Relaxed structures from a DFT study of interstitial O near the interface of amorphous SiO2 on amorphous InGaZnO4

They can include metastable forms and reference structures, such as a clean host or a free molecule. Learned potentials proposed many of the starting structures, and made any amorphous part.

A periodic cell (Ga20In20O151Si35Zn20, charge -1, net moment 1 μB), relaxed in r2SCAN:
246
Lattice="11 0 0 0 11 0 0 0 26.3236" pbc="T T T"
Si 9.327 10.027 0.132
O 7.658 10.018 0.162
O 4.663 10.266 0.219
O 6.715 1.842 0.387
Zn 0.644 5.641 0.441
O 1.579 7.463 0.44
O 9.881 0.498 0.601
Zn 8.738 2.084 0.616
O 1.927 2.356 0.599
O 4.565 3.594 0.568
Ga 6.238 0.119 0.733
In 5.239 5.745 0.806
O 1.935 10.281 0.755
O 9.669 5.917 1.066
O 6.66 7.366 1.11
O 9.976 8.947 1.145
In 0.824 0.816 1.577
Zn 2.898 3.588 1.877
In 8.648 7.449 1.917
Ga 1.017 8.618 1.87
O 9.044 3.205 2.138
O 1.106 4.679 2.174
O 6.157 10.823 2.505
O 4.365 5.502 2.647
Zn 4.649 9.472 2.691
Ga 10.667 3.672 2.828
O 2.739 8.525 2.801
O 6.094 2.912 3.128
O 0.03 7.451 3.072
O 0.645 10.229 3.093
O 0.419 2.024 3.209
O 3.618 0.001 3.331
Zn 7.908 2.519 3.527
O 3.371 2.838 3.578
O 8.225 8.545 3.649
Ga 5.548 4.559 3.736
Zn 3.721 7.064 3.683
Zn 0.898 5.884 3.837
O 7.066 5.657 3.918
Zn 7.475 10.303 3.857
In 5.068 1.304 3.961
Ga 2.268 10.032 4.036
O 8.627 0.847 4.226
O 5.187 8.288 4.227
O 10.38 4.551 4.479
In 10.694 0.673 4.685
Zn 6.877 7.438 4.833
In 10.051 8.21 4.756
O 2.478 6.203 4.907
Ga 2.631 2.287 5.129
O 6.244 10.978 5.263
O 1.778 0.662 5.353
In 8.413 4.977 5.4
O 4.859 4.676 5.454
O 7.347 3.155 5.577
O 2.612 9.123 5.607
O 10.572 9.889 5.768
O 4.32 1.95 5.946
O 8.679 7.001 5.859
Zn 5.093 9.414 5.888
O 0.279 7.047 6.097
Ga 3.215 5.022 6.23
O 10.155 1.917 6.308
O 1.915 3.622 6.271
Zn 10.92 3.708 6.309
In 7.947 1.226 6.35
Ga 1.999 7.591 6.431
Ga 5.666 3.506 6.702
O 6.243 7.976 6.855
In 2.034 10.533 7.194
O 9.501 4.8 7.283
O 3.225 6.492 7.365
Ga 10.06 6.662 7.465
O 4.285 10.165 7.52
O 8.167 10.505 7.514
O 6.189 1.844 7.62
O 6.611 4.925 7.638
Zn 10.049 9.857 7.642
Ga 4.558 0.984 7.654
O 4.048 3.976 7.902
Ga 7.544 8.789 7.874
Zn 5.39 6.606 8.037
O 1.662 8.644 8.134
O 2.797 1.292 8.213
Zn 10.428 1.697 8.321
O 9.262 8.134 8.296
O 0.369 0.014 8.426
O 8.551 2.23 8.44
Ga 2.468 3.077 8.452
Ga 7.987 4.038 8.583
O 0.431 6.159 8.734
O 0.626 3.268 8.763
Ga 6.902 1.444 9.387
In 2.315 7.003 9.36
O 4.41 7.62 9.463
Ga 10.803 4.698 9.632
O 6.871 9.036 9.587
O 5.099 0.692 9.668
In 4.801 9.603 9.695
Zn 4.95 4.192 9.843
O 6.698 3.271 9.916
O 8.967 4.92 9.906
Zn 0.988 9.674 9.94
O 3.232 3.071 10.247
O 6.222 5.932 10.519
O 3.422 5.622 10.575
O 2.892 10.125 10.71
O 10.348 10.318 10.793
O 7.729 0.666 10.851
In 3.214 1.139 10.924
In 8.411 9.575 10.854
O 1.401 8.029 11.071
Ga 7.919 5.81 11.215
O 0.536 4.976 11.31
Ga 4.77 6.73 11.305
O 9.806 2.521 11.392
Zn 2.375 4.275 11.5
O 8.963 7.272 11.639
Ga 10.606 0.89 11.757
In 7.774 2.655 11.785
O 1.313 1.576 11.904
O 4.761 8.486 12.041
O 5.748 2.486 12.33
In 0.166 6.901 12.323
Zn 10.578 3.841 12.607
O 7.685 4.616 12.612
In 2.707 8.94 12.709
O 7.584 9.444 12.772
O 3.638 1.098 13.023
O 4.568 5.694 13.07
O 9.95 0.051 13.338
O 2.442 4.161 13.435
O 2.198 6.866 13.379
Si 5.14 1.52 13.519
Zn 8.522 7.875 13.524
Ga 5.771 9.185 13.513
O 5.955 0.112 13.646
Zn 7.932 0.201 13.569
O 10.412 8.388 13.65
O 10.283 5.5 13.654
O 1.377 10.158 13.764
In 1.915 2.009 13.93
In 5.981 4.211 13.868
Si 3.115 5.609 13.88
O 8.233 2.07 13.977
O 10.87 2.658 14.121
Si 10.828 9.885 14.107
O 6.671 7.755 14.393
O 4.104 9.217 14.519
O 5.14 2.518 14.763
Si 9.473 2.517 14.948
Si 9.776 5.433 15.188
O 8.668 6.627 15.405
O 9.099 4.001 15.503
O 6.36 5.295 15.514
O 3.411 5.631 15.472
Si 7.016 6.721 15.613
O 10.295 10.011 15.651
O 2.175 2.02 15.902
Si 4.071 9.696 16.086
O 9.707 1.522 16.198
O 0.035 5.653 16.162
O 5.377 10.622 16.31
O 2.747 10.514 16.5
O 7.879 10.751 16.602
Si 9.486 10.986 16.658
O 4.422 3.726 17.031
Si 3.602 5.094 16.992
O 6.656 7.395 17.035
Si 2.487 1.019 17.094
O 4.23 8.464 17.112
Si 6.483 0.183 17.329
O 6.308 1.785 17.508
O 2.114 4.902 17.621
Si 0.594 5.445 17.652
O 4.459 6.093 17.945
Si 5.265 7.481 17.87
O 3.773 1.426 18.01
Si 4.94 2.546 17.978
O 1.256 1 18.136
O 9.994 10.711 18.16
O 0.563 6.91 18.343
O 10.632 4.447 18.491
O 6.366 10.513 18.805
Si 10.966 0.687 19.018
O 10.077 2.003 19.311
O 5.736 8.017 19.332
O 5.228 3.169 19.45
O 2.578 7.917 19.737
Si 10.351 3.514 19.782
Si 1.077 7.303 19.81
Si 5.81 9.525 19.953
O 0.416 0.021 20.408
O 4.281 9.826 20.407
O 3.052 4.209 20.547
O 0.106 8.419 20.461
O 9.069 4.055 20.634
Si 4.613 3.888 20.747
O 0.633 3.461 20.757
O 1.089 6.002 20.754
Si 3.294 8.682 20.982
O 5.313 5.32 21.066
Si 1.664 4.583 21.272
Si 0.602 9.71 21.314
O 6.676 9.66 21.306
O 2.132 9.468 21.785
O 4.02 7.564 21.904
O 4.804 2.924 22.027
Si 8.717 3.935 22.208
Si 4.961 6.308 22.308
O 7.386 3.067 22.45
O 6.388 6.936 22.729
O 10.753 9.876 22.653
O 6.009 0.793 22.776
Si 6.703 10.339 22.798
O 1.789 4.661 22.861
O 8.528 5.407 22.893
O 8.849 8.062 22.889
Si 5.999 2.387 22.956
O 9.995 3.296 22.96
O 8.279 10.624 23.101
Si 7.882 6.835 23.292
Si 9.399 9.512 23.399
O 4.3 5.423 23.511
O 6.061 9.432 23.95
Si 2.805 4.969 24.126
O 2.241 6.669 24.302
O 5.751 2.768 24.509
O 3.003 3.315 24.516
Si 10.458 3.308 24.511
O 0.615 2.195 24.716
O 7.757 6.862 24.919
O 2.868 9.082 25.027
O 9.746 9.552 24.975
O 2.903 0.764 25.102
O 10.788 4.796 25.111
Si 2.156 2.209 25.292
O 9.053 3.024 25.323
Si 2.74 7.551 25.576
In 6.236 8.355 25.635
In 8.705 5.142 25.784
O 2.574 5.228 25.805
Si 3.104 10.391 25.936
O 4.332 7.273 26.023
Si 5.881 3.13 26.071
O 6.774 4.502 26.271

A periodic cell (Ga20In20O151Si35Zn20, charge +1, net moment 1 μB), relaxed in r2SCAN:
246
Lattice="11 0 0 0 11 0 0 0 26.3236" pbc="T T T"
O 4.802 10.249 0.045
O 7.66 9.95 0.215
Si 9.352 10.058 0.159
O 6.751 1.868 0.418
O 9.806 0.521 0.524
O 1.599 7.424 0.508
Zn 8.867 2.117 0.617
O 4.672 3.726 0.555
Zn 0.499 5.734 0.583
Ga 6.306 0.133 0.742
O 2.197 2.466 0.722
O 2.147 10.387 0.819
In 5.444 5.767 0.913
O 9.593 5.979 1.002
O 6.668 7.445 1.165
O 10.036 8.996 1.206
In 8.656 7.524 1.897
Ga 0.955 8.68 1.895
Zn 3.037 3.846 1.963
In 1.909 0.972 2.192
O 9.071 3.219 2.188
O 1.1 4.697 2.206
O 6.066 10.77 2.506
O 4.334 5.385 2.668
Zn 4.64 9.356 2.71
O 2.741 8.429 2.835
Ga 10.716 3.591 2.869
O 0 7.444 3.091
O 0.755 10.219 3.142
O 6.024 2.827 3.176
O 0.479 1.998 3.343
O 3.525 10.909 3.343
O 3.166 2.518 3.444
Zn 7.878 2.463 3.46
Zn 3.699 6.963 3.74
O 8.183 8.526 3.67
Ga 5.577 4.499 3.786
O 7.04 5.617 3.912
Zn 0.837 5.878 3.897
Zn 7.426 10.268 3.861
In 5.044 1.194 4.013
Ga 2.265 9.81 4.149
O 8.571 0.815 4.239
O 5.157 8.207 4.276
O 10.389 4.502 4.513
In 10.655 0.593 4.66
In 9.984 8.161 4.774
O 2.442 6.13 4.943
Zn 6.856 7.395 4.874
Ga 2.562 2.203 5.164
O 6.194 10.884 5.291
O 1.752 0.558 5.413
O 4.783 4.575 5.448
In 8.427 4.922 5.364
O 7.3 3.146 5.6
O 2.664 9.002 5.717
O 10.563 9.829 5.767
O 4.26 1.876 5.924
O 8.614 6.942 5.856
Zn 5.049 9.308 5.978
O 0.204 6.994 6.102
In 7.903 1.213 6.35
O 10.101 1.846 6.329
O 1.88 3.549 6.29
Zn 10.878 3.644 6.346
Ga 3.178 4.976 6.291
Ga 1.908 7.51 6.498
Ga 5.655 3.509 6.735
O 6.229 7.946 6.955
O 9.445 4.762 7.296
In 2.017 10.484 7.252
O 3.033 6.391 7.45
Ga 9.992 6.625 7.488
O 8.173 10.522 7.526
O 6.142 1.831 7.627
Zn 10.039 9.815 7.632
O 4.256 10.151 7.576
Ga 4.51 0.974 7.665
O 6.579 4.913 7.682
O 4.009 3.902 7.894
Ga 7.517 8.839 7.911
O 2.749 1.26 8.244
O 1.558 8.63 8.178
Zn 10.346 1.657 8.341
O 9.214 8.121 8.291
Ga 2.385 3.045 8.425
Zn 5.64 6.62 8.353
O 0.316 -0.001 8.465
O 8.492 2.23 8.492
Ga 7.966 4.042 8.594
O 0.545 3.25 8.739
O 0.353 6.158 8.764
Ga 6.826 1.47 9.422
In 2.265 6.969 9.392
O 4.332 7.647 9.488
Ga 10.762 4.681 9.649
O 6.834 9.095 9.621
O 5.042 0.717 9.707
In 4.75 9.621 9.749
Zn 4.831 4.137 9.811
O 6.613 3.301 9.944
O 8.926 4.93 9.929
Zn 0.898 9.649 9.952
O 3.118 3.069 10.232
O 6.24 6.108 10.415
O 3.452 5.585 10.573
O 2.809 10.129 10.719
O 10.288 10.355 10.819
O 7.663 0.721 10.908
In 3.097 1.14 10.899
In 8.352 9.607 10.923
O 1.348 8.036 11.075
Ga 7.898 5.898 11.186
O 0.52 5.008 11.31
Ga 4.742 6.763 11.304
O 9.77 2.567 11.383
Zn 2.35 4.289 11.521
O 8.922 7.359 11.647
Ga 10.544 0.929 11.785
In 7.751 2.736 11.79
O 1.246 1.615 11.924
O 4.728 8.534 12.03
In 0.117 6.94 12.34
O 5.713 2.556 12.386
Zn 10.582 3.878 12.599
O 7.596 4.71 12.572
In 2.654 8.974 12.711
O 7.533 9.508 12.848
O 3.578 1.125 12.995
O 4.531 5.746 13.064
O 9.875 0.097 13.366
O 2.157 6.895 13.379
Si 5.059 1.544 13.514
O 2.415 4.189 13.452
Ga 5.706 9.215 13.531
O 10.234 5.542 13.642
Zn 8.471 7.923 13.558
O 5.891 0.163 13.687
Zn 7.869 0.273 13.669
O 10.37 8.438 13.665
O 1.322 10.223 13.74
In 1.86 2.02 13.947
In 5.94 4.289 13.853
Si 3.078 5.645 13.889
O 8.175 2.183 13.969
O 10.827 2.713 14.11
Si 10.785 9.935 14.117
O 6.566 7.74 14.359
O 4.01 9.236 14.492
O 5.016 2.6 14.725
Si 9.429 2.614 14.936
Si 9.749 5.531 15.185
O 8.602 6.698 15.358
O 9.114 4.09 15.538
O 6.342 5.291 15.536
O 3.398 5.661 15.477
Si 6.949 6.745 15.598
O 10.297 10.069 15.678
O 2.064 1.983 15.927
O 10.993 5.872 16.143
Si 3.963 9.668 16.076
O 9.637 1.583 16.151
O 5.288 10.565 16.282
O 7.803 10.773 16.398
O 2.646 10.482 16.519
Si 9.397 0.05 16.589
Si 3.545 5.136 17.012
O 6.6 7.433 17.009
Si 2.391 0.984 17.12
O 4.3 3.728 17.066
O 4.138 8.416 17.067
Si 6.434 0.182 17.211
O 6.219 1.782 17.301
O 2.033 5.025 17.614
Si 0.567 5.713 17.636
Si 4.886 2.501 17.912
Si 5.216 7.509 17.86
O 3.709 1.391 17.988
O 4.444 6.099 17.97
O 9.775 10.911 18.146
O 1.169 0.971 18.195
O 0.69 7.2 18.279
O 10.514 4.872 18.538
O 6.423 10.576 18.716
Si 10.745 0.962 18.901
O 9.974 2.372 19.013
O 5.722 8.111 19.285
O 5.333 2.999 19.387
Si 10.306 3.787 19.713
Si 1.272 7.484 19.747
O 2.744 8.153 19.681
Si 5.923 9.612 19.911
O 3.173 4.046 20.416
O 10.818 0.465 20.495
O 4.446 9.944 20.515
O 0.662 3.603 20.571
O 1.399 6.092 20.554
O 0.333 8.528 20.569
Si 4.739 3.758 20.664
O 1.164 0.091 20.842
O 9.127 4.214 20.754
O 5.436 5.205 20.891
Si 1.813 4.614 21.049
Si 3.518 8.714 20.995
O 6.878 9.734 21.205
Si 0.914 9.632 21.606
O 4.252 7.49 21.735
O 4.963 2.877 22.002
O 2.415 9.263 22.047
Si 5.18 6.239 22.102
Si 8.869 3.95 22.33
O 7.545 3.06 22.54
O 6.629 6.826 22.458
O 1.967 4.703 22.651
Si 6.874 10.311 22.745
O 6.188 0.773 22.85
O 9.028 7.995 22.89
O 10.967 9.797 22.861
Si 6.141 2.37 22.985
O 10.202 3.334 23.005
O 8.451 10.568 23.072
O 8.668 5.362 23.173
O 4.466 5.428 23.341
Si 7.976 6.851 23.3
Si 9.527 9.444 23.461
O 6.219 9.294 23.798
Si 2.975 4.995 23.871
O 5.787 2.803 24.512
Si 10.613 3.35 24.584
O 2.435 6.295 24.695
O 0.77 2.25 24.823
O 2.983 3.63 24.76
O 7.672 6.93 24.897
O 3.038 0.867 25.13
O 2.87 9.037 25.079
O 9.73 9.409 25.05
O 10.968 4.831 25.194
O 9.171 3.093 25.328
Si 2.28 2.307 25.425
In 8.762 5.197 25.642
In 6.235 8.435 25.64
Si 2.8 7.52 25.695
Si 3.193 10.422 25.899
Si 5.971 3.172 26.075
O 4.357 7.243 26.172
O 6.905 4.513 26.275

A periodic cell (Ga20In20O151Si35Zn20), relaxed in r2SCAN:
246
Lattice="11 0 0 0 11 0 0 0 26.3236" pbc="T T T"
O 4.817 10.262 0.028
O 7.665 9.954 0.212
Si 9.357 10.056 0.153
O 6.757 1.873 0.416
O 9.811 0.524 0.497
O 1.6 7.435 0.515
Zn 8.874 2.119 0.628
O 4.677 3.733 0.553
Zn 0.505 5.739 0.591
Ga 6.314 0.138 0.746
O 2.209 2.479 0.721
O 2.167 10.411 0.818
In 5.45 5.771 0.924
O 9.599 5.986 1.001
O 6.686 7.44 1.162
O 10.039 9.002 1.209
In 8.671 7.525 1.915
Ga 0.954 8.677 1.916
Zn 3.031 3.857 1.977
In 1.916 0.982 2.196
O 9.059 3.225 2.194
O 1.095 4.704 2.212
O 6.07 10.767 2.504
O 4.333 5.385 2.671
Zn 4.643 9.358 2.729
O 2.737 8.434 2.841
Ga 10.708 3.597 2.873
O 10.986 7.443 3.098
O 0.76 10.222 3.137
O 6.017 2.827 3.17
O 0.461 1.992 3.318
O 3.531 10.913 3.341
O 3.155 2.52 3.447
Zn 7.874 2.471 3.483
Zn 3.692 6.966 3.749
O 8.185 8.53 3.676
Ga 5.577 4.497 3.793
O 7.039 5.616 3.914
Zn 0.823 5.88 3.926
Zn 7.423 10.269 3.878
In 5.05 1.193 4.022
O 8.569 0.814 4.242
Ga 2.264 9.828 4.161
O 5.157 8.199 4.276
O 10.381 4.506 4.513
In 10.656 0.6 4.665
In 9.982 8.168 4.791
O 2.444 6.125 4.943
Zn 6.855 7.394 4.885
Ga 2.57 2.206 5.178
O 6.179 10.873 5.29
O 1.762 0.555 5.401
In 8.419 4.925 5.383
O 4.782 4.574 5.452
O 7.3 3.142 5.583
O 2.676 9.002 5.715
O 10.592 9.83 5.77
O 4.268 1.882 5.925
O 8.612 6.946 5.855
Zn 5.041 9.304 5.989
O 0.211 6.985 6.099
O 10.117 1.85 6.32
O 1.88 3.556 6.284
Ga 3.178 4.979 6.299
In 7.932 1.23 6.369
Zn 10.881 3.643 6.355
Ga 1.91 7.521 6.518
Ga 5.652 3.507 6.743
O 6.228 7.94 6.958
O 9.456 4.766 7.295
In 2.007 10.486 7.26
O 3.038 6.391 7.454
Ga 10.008 6.62 7.499
O 8.185 10.501 7.488
O 6.143 1.827 7.62
Zn 10.052 9.812 7.644
O 4.25 10.149 7.585
Ga 4.509 0.97 7.676
O 6.599 4.917 7.658
O 4.013 3.904 7.904
Ga 7.523 8.832 7.91
O 2.744 1.27 8.214
O 1.564 8.617 8.166
O 9.22 8.113 8.286
Zn 10.358 1.654 8.356
Ga 2.391 3.045 8.444
Zn 5.651 6.614 8.369
O 8.493 2.229 8.467
O 0.323 10.993 8.469
Ga 7.965 4.037 8.604
O 0.551 3.255 8.745
O 0.366 6.153 8.77
Ga 6.821 1.479 9.42
In 2.272 6.978 9.404
O 4.339 7.648 9.496
O 6.84 9.102 9.617
O 5.029 0.726 9.698
Ga 10.767 4.682 9.661
Zn 4.831 4.126 9.843
In 4.755 9.625 9.761
O 6.617 3.313 9.927
O 8.932 4.933 9.925
Zn 0.908 9.676 9.989
O 3.115 3.063 10.246
O 6.25 6.11 10.421
O 3.46 5.58 10.585
O 2.821 10.139 10.737
O 7.658 0.722 10.877
In 8.346 9.655 10.928
O 10.293 10.361 10.862
In 3.118 1.147 10.955
O 1.361 8.031 11.085
Ga 7.904 5.877 11.207
O 0.519 5.005 11.323
Ga 4.753 6.758 11.32
O 9.749 2.562 11.408
Zn 2.346 4.291 11.535
O 8.933 7.336 11.66
Ga 10.545 0.936 11.821
In 7.717 2.702 11.809
O 1.248 1.629 11.95
O 4.737 8.536 12.033
In 0.112 6.947 12.345
O 5.688 2.537 12.357
Zn 10.551 3.882 12.606
O 7.587 4.686 12.583
In 2.66 8.969 12.723
O 7.544 9.516 12.851
O 3.573 1.125 13.039
O 4.539 5.751 13.079
O 9.882 0.105 13.41
O 2.16 6.898 13.394
Si 5.066 1.568 13.537
O 2.426 4.197 13.467
Zn 8.471 7.924 13.55
Ga 5.718 9.232 13.528
O 5.895 0.17 13.685
Zn 7.87 0.266 13.726
O 10.234 5.545 13.653
O 10.369 8.436 13.686
O 1.327 10.208 13.754
In 5.924 4.246 13.884
Si 3.088 5.654 13.9
In 1.872 2.049 13.977
O 8.176 2.183 13.999
O 10.83 2.726 14.123
Si 10.791 9.931 14.141
O 6.571 7.754 14.365
O 4.023 9.238 14.497
O 5.017 2.577 14.773
Si 9.437 2.616 14.954
Si 9.748 5.535 15.195
O 8.602 6.699 15.371
O 6.337 5.301 15.538
O 3.398 5.672 15.492
O 9.121 4.093 15.56
Si 6.948 6.75 15.595
O 10.316 10.065 15.709
O 2.014 1.995 15.964
Si 3.977 9.681 16.075
O 9.657 1.586 16.169
O 10.996 5.881 16.15
O 5.307 10.569 16.29
O 7.821 10.784 16.41
O 2.659 10.497 16.51
Si 9.419 0.056 16.613
Si 3.546 5.152 17.027
O 6.603 7.443 17.01
Si 2.385 0.986 17.134
O 4.294 3.744 17.093
O 4.141 8.432 17.074
Si 6.448 0.193 17.218
O 6.233 1.79 17.323
O 2.034 5.048 17.633
Si 0.564 5.729 17.643
Si 4.888 2.505 17.91
Si 5.222 7.523 17.86
O 3.715 1.393 17.985
O 4.446 6.116 17.982
O 1.185 0.936 18.23
O 9.782 10.911 18.173
O 0.68 7.217 18.284
O 10.513 4.886 18.546
O 6.434 10.583 18.724
Si 10.762 0.947 18.947
O 10.002 2.374 19.001
O 5.73 8.12 19.288
O 5.325 2.995 19.396
Si 10.316 3.785 19.709
Si 1.267 7.514 19.748
O 2.747 8.166 19.674
Si 5.928 9.619 19.915
O 3.179 4.079 20.433
O 10.825 0.51 20.544
O 4.451 9.95 20.521
O 0.669 3.629 20.576
O 1.395 6.124 20.564
O 0.336 8.571 20.555
Si 4.74 3.763 20.669
O 9.129 4.202 20.751
O 1.203 0.141 20.901
O 5.456 5.202 20.897
Si 3.517 8.722 20.992
Si 1.812 4.646 21.054
O 6.883 9.739 21.21
Si 0.925 9.677 21.597
O 4.256 7.491 21.72
O 4.964 2.88 22.008
Si 5.185 6.245 22.096
O 2.416 9.255 22.05
Si 8.873 3.947 22.326
O 7.549 3.058 22.542
O 6.631 6.834 22.457
O 1.96 4.73 22.659
Si 6.881 10.312 22.75
O 6.194 0.774 22.859
O 9.033 7.994 22.883
O 10.979 9.789 22.867
Si 6.143 2.372 22.988
O 10.204 3.338 23.01
O 8.458 10.565 23.079
O 8.669 5.362 23.165
O 4.467 5.439 23.337
Si 7.98 6.852 23.295
Si 9.539 9.44 23.458
O 6.224 9.293 23.801
Si 2.977 5.01 23.873
O 5.792 2.81 24.513
Si 10.618 3.358 24.587
O 2.445 6.307 24.706
O 0.778 2.261 24.827
O 2.989 3.642 24.756
O 7.678 6.93 24.892
O 9.73 9.392 25.049
O 3.049 0.882 25.122
O 2.878 9.047 25.085
O 10.974 4.841 25.193
O 9.18 3.1 25.337
Si 2.29 2.319 25.425
In 8.767 5.203 25.645
In 6.246 8.439 25.645
Si 2.807 7.533 25.707
Si 3.206 10.438 25.897
Si 5.977 3.178 26.077
O 4.363 7.254 26.187
O 6.91 4.519 26.276

A periodic cell (Ga20In20O151Si35Zn20, charge +1, net moment 1 μB), relaxed in r2SCAN:
246
Lattice="11 0 0 0 11 0 0 0 26.3236" pbc="T T T"
O 6.916 4.513 0.039
Si 9.361 10.049 0.119
O 4.794 10.255 0.053
O 7.664 9.934 0.166
O 6.756 1.862 0.441
O 9.802 0.518 0.476
O 1.562 7.445 0.514
Zn 8.881 2.119 0.603
O 4.664 3.719 0.562
Zn 0.456 5.762 0.622
Ga 6.326 0.119 0.741
O 2.192 2.475 0.746
O 2.143 10.398 0.827
In 5.416 5.776 0.914
O 9.541 6.032 0.985
O 6.588 7.494 1.194
O 10.02 9.007 1.204
In 8.593 7.569 1.878
Ga 0.944 8.688 1.905
Zn 3.034 3.851 1.977
In 1.922 0.971 2.21
O 9.098 3.209 2.183
O 1.093 4.706 2.219
O 6.086 10.757 2.506
O 4.335 5.377 2.682
Zn 4.66 9.342 2.709
O 2.755 8.427 2.835
Ga 10.732 3.58 2.887
O 0.016 7.448 3.1
O 6.044 2.821 3.196
O 0.769 10.222 3.151
O 3.541 10.903 3.349
O 0.501 1.995 3.375
Zn 7.895 2.438 3.431
O 3.187 2.521 3.46
Zn 3.706 6.963 3.748
O 8.183 8.524 3.685
Ga 5.585 4.495 3.795
O 7.048 5.611 3.917
Zn 0.843 5.881 3.91
Zn 7.432 10.268 3.883
In 5.055 1.188 4.02
O 8.579 0.813 4.244
Ga 2.281 9.798 4.152
O 5.166 8.202 4.288
O 10.399 4.496 4.528
In 10.664 0.589 4.689
In 9.988 8.145 4.779
Zn 6.861 7.385 4.882
O 2.45 6.128 4.951
Ga 2.577 2.203 5.176
O 6.193 10.887 5.308
O 1.772 0.561 5.433
In 8.44 4.911 5.357
O 4.799 4.581 5.462
O 7.297 3.15 5.643
O 2.697 8.999 5.724
O 10.604 9.805 5.764
O 4.282 1.882 5.946
O 8.618 6.93 5.867
Zn 5.046 9.303 5.987
O 0.211 6.975 6.115
O 10.084 1.851 6.337
O 1.89 3.543 6.307
Ga 3.189 4.978 6.295
In 7.902 1.216 6.365
Zn 10.882 3.634 6.363
Ga 1.915 7.511 6.506
Ga 5.664 3.503 6.75
O 6.238 7.947 6.963
O 9.43 4.747 7.308
In 2.047 10.482 7.263
O 3.046 6.389 7.457
Ga 10.002 6.607 7.507
O 8.226 10.502 7.476
Zn 10.086 9.794 7.637
O 4.281 10.163 7.603
Ga 4.543 0.982 7.675
O 6.162 1.84 7.693
O 6.561 4.891 7.749
O 4.01 3.897 7.896
Ga 7.54 8.847 7.89
O 1.568 8.611 8.167
O 2.792 1.257 8.299
Zn 10.354 1.635 8.337
O 9.222 8.107 8.309
O 0.359 -0.001 8.443
Ga 2.386 3.047 8.42
Zn 5.653 6.637 8.36
O 8.495 2.211 8.578
Ga 7.987 4.031 8.602
O 0.549 3.236 8.739
O 0.353 6.128 8.786
In 2.267 6.958 9.392
Ga 6.852 1.481 9.534
O 4.333 7.674 9.49
O 6.857 9.165 9.595
Ga 10.78 4.644 9.695
O 5.084 0.72 9.787
Zn 4.839 4.15 9.774
In 4.773 9.636 9.77
O 8.936 4.918 9.95
Zn 0.917 9.644 9.945
O 6.606 3.313 10.035
O 3.118 3.083 10.237
O 6.285 6.196 10.396
O 3.515 5.587 10.552
O 2.824 10.123 10.735
O 10.26 10.345 10.738
In 3.074 1.142 10.834
In 8.386 9.523 10.914
O 7.716 0.791 11.08
O 1.376 8.031 11.078
Ga 7.93 5.952 11.156
O 0.59 5.014 11.314
Ga 4.767 6.805 11.277
O 9.863 2.66 11.393
Zn 2.448 4.306 11.558
O 8.967 7.385 11.639
Ga 10.484 0.938 11.657
In 7.853 2.872 11.821
O 1.227 1.502 11.886
O 4.756 8.561 12.04
In 0.154 6.92 12.333
O 5.725 2.661 12.505
O 7.588 4.819 12.58
Zn 10.858 3.835 12.69
In 2.678 8.994 12.699
O 7.527 9.463 12.823
O 3.587 1.123 12.957
O 4.526 5.843 13.062
O 9.891 0.105 13.278
Zn 7.871 0.337 13.358
O 2.158 6.999 13.432
Si 5.048 1.517 13.495
O 2.385 4.303 13.453
O 10.266 5.52 13.631
Zn 8.495 7.923 13.585
O 10.408 8.451 13.614
Ga 5.728 9.216 13.556
O 5.911 0.178 13.663
In 5.942 4.449 13.829
O 1.321 10.29 13.792
O 8.217 2.198 13.932
Si 3.064 5.718 13.897
In 1.717 1.528 13.96
Si 10.75 9.952 14.077
O 10.885 2.627 14.172
O 6.582 7.787 14.461
O 4.015 9.297 14.496
O 5.079 2.652 14.673
Si 9.449 2.575 14.948
Si 9.779 5.512 15.173
O 8.631 6.688 15.349
O 9.156 4.068 15.529
O 3.447 5.711 15.474
O 6.373 5.303 15.567
O 10.251 10.066 15.614
Si 6.987 6.758 15.663
O 2.251 1.892 15.85
O 0.018 5.873 16.127
Si 4.003 9.671 16.1
O 9.61 1.55 16.175
O 5.312 10.596 16.292
Si 9.424 0.015 16.63
O 2.686 10.443 16.622
O 7.833 10.724 16.553
O 4.359 3.728 17.005
Si 3.562 5.125 16.988
O 4.218 8.387 17.031
Si 2.45 0.983 17.149
O 6.656 7.367 17.116
Si 6.448 0.187 17.263
O 6.247 1.794 17.306
O 2.038 4.925 17.541
Si 0.606 5.686 17.609
Si 4.93 2.535 17.921
Si 5.232 7.484 17.905
O 3.747 1.432 18.028
O 4.416 6.09 17.987
O 9.959 10.706 18.109
O 1.181 1.06 18.16
O 0.824 7.155 18.257
O 10.493 4.936 18.531
O 6.361 10.606 18.771
O 9.724 2.53 18.942
Si 0.007 0.465 19.077
O 5.671 8.131 19.333
O 5.391 3.098 19.369
Si 10.227 3.892 19.73
Si 1.408 7.326 19.746
O 2.739 8.241 19.702
O 10.098 1.527 19.971
Si 5.874 9.634 19.959
O 0.597 10.552 20.239
O 1.82 5.894 20.331
O 3.109 3.596 20.494
O 0.571 3.628 20.563
O 4.415 10.022 20.566
Si 4.702 3.736 20.669
O 9.101 4.354 20.816
O 5.063 5.312 20.835
O 0.355 8.028 20.762
Si 1.86 4.45 21.023
Si 3.429 8.844 21.048
O 6.843 9.745 21.244
Si 0.717 9.474 21.418
O 4.149 7.64 21.858
O 5.104 2.964 22.018
O 2.246 9.457 21.959
Si 5.023 6.313 22.102
Si 8.886 3.979 22.375
O 6.549 6.748 22.378
O 7.648 2.978 22.582
O 1.953 4.694 22.619
O 10.78 9.806 22.657
Si 6.784 10.308 22.789
O 6.122 0.78 22.903
O 8.896 7.986 22.913
Si 6.206 2.377 23.024
O 10.251 3.419 23.027
O 8.338 10.557 23.197
O 8.586 5.358 23.252
Si 7.843 6.837 23.302
O 4.401 5.484 23.373
Si 9.449 9.429 23.448
O 6.083 9.263 23.784
Si 2.913 5.017 23.874
O 5.841 2.85 24.536
Si 10.614 3.38 24.614
O 2.349 6.322 24.677
O 2.949 3.659 24.776
O 0.755 2.264 24.857
O 7.512 6.915 24.895
O 9.791 9.394 25.02
O 3.034 0.888 25.146
O 2.852 9.051 25.083
O 10.96 4.851 25.242
O 9.158 3.113 25.322
Si 2.27 2.324 25.447
In 8.729 5.22 25.63
In 6.141 8.446 25.642
Si 2.749 7.529 25.688
Si 3.182 10.435 25.904
Si 5.985 3.178 26.112
O 4.3 7.222 26.165
